Relaxed structures from a DFT study of a free-standing (100) film of 8 cation layers cut from α-PbO2-type (Pbcn) GeO2; indexed on a 4.3 × 5.3 × 4.8 Å cell, bare

They can include metastable forms, forms that only their symmetry keeps from distorting, and reference structures, such as a clean host or a free molecule. Many lattices were held, and may come from another functional. Learned potentials proposed many of the starting structures, and made any amorphous part.

A film (16 Ge and 32 O atoms), relaxed in r2SCAN+rVV10:
48
Lattice="4.773 0 0 0 5.3237 0 0 0 31.1" pbc="T T F"
O 0.31 0.509 7.015
O 2.697 4.824 7.016
Ge 3.659 0.623 8.055
Ge 1.273 4.712 8.056
O 2.05 0.703 9.082
O 4.378 2.044 9.115
O 1.991 3.291 9.115
O 4.436 4.633 9.082
Ge 1.162 1.879 10.171
Ge 3.548 3.456 10.171
O 2.744 2.08 11.184
O 0.357 3.255 11.184
O 0.358 0.615 11.314
O 2.744 4.72 11.314
Ge 3.564 0.839 12.319
Ge 1.178 4.496 12.319
O 1.99 0.609 13.319
O 4.376 4.726 13.318
O 4.372 2.064 13.476
O 1.986 3.271 13.476
Ge 1.172 1.829 14.474
Ge 3.559 3.506 14.474
O 2.743 2.068 15.477
O 0.357 3.268 15.477
O 0.357 0.606 15.623
O 2.744 4.73 15.623
Ge 3.559 0.845 16.626
Ge 1.173 4.492 16.626
O 1.987 0.611 17.624
O 4.374 4.727 17.624
O 4.378 2.066 17.781
O 1.992 3.273 17.781
Ge 1.18 1.837 18.78
Ge 3.566 3.503 18.781
O 2.746 2.061 19.786
O 0.36 3.28 19.785
O 0.36 0.597 19.916
O 2.746 4.746 19.916
Ge 3.551 0.798 20.929
Ge 1.165 4.545 20.928
O 1.995 0.634 21.985
O 4.439 1.976 22.018
O 2.053 3.369 22.016
O 4.381 4.711 21.984
Ge 1.276 2.057 23.044
Ge 3.663 3.291 23.044
O 2.699 2.171 24.085
O 0.314 3.18 24.083
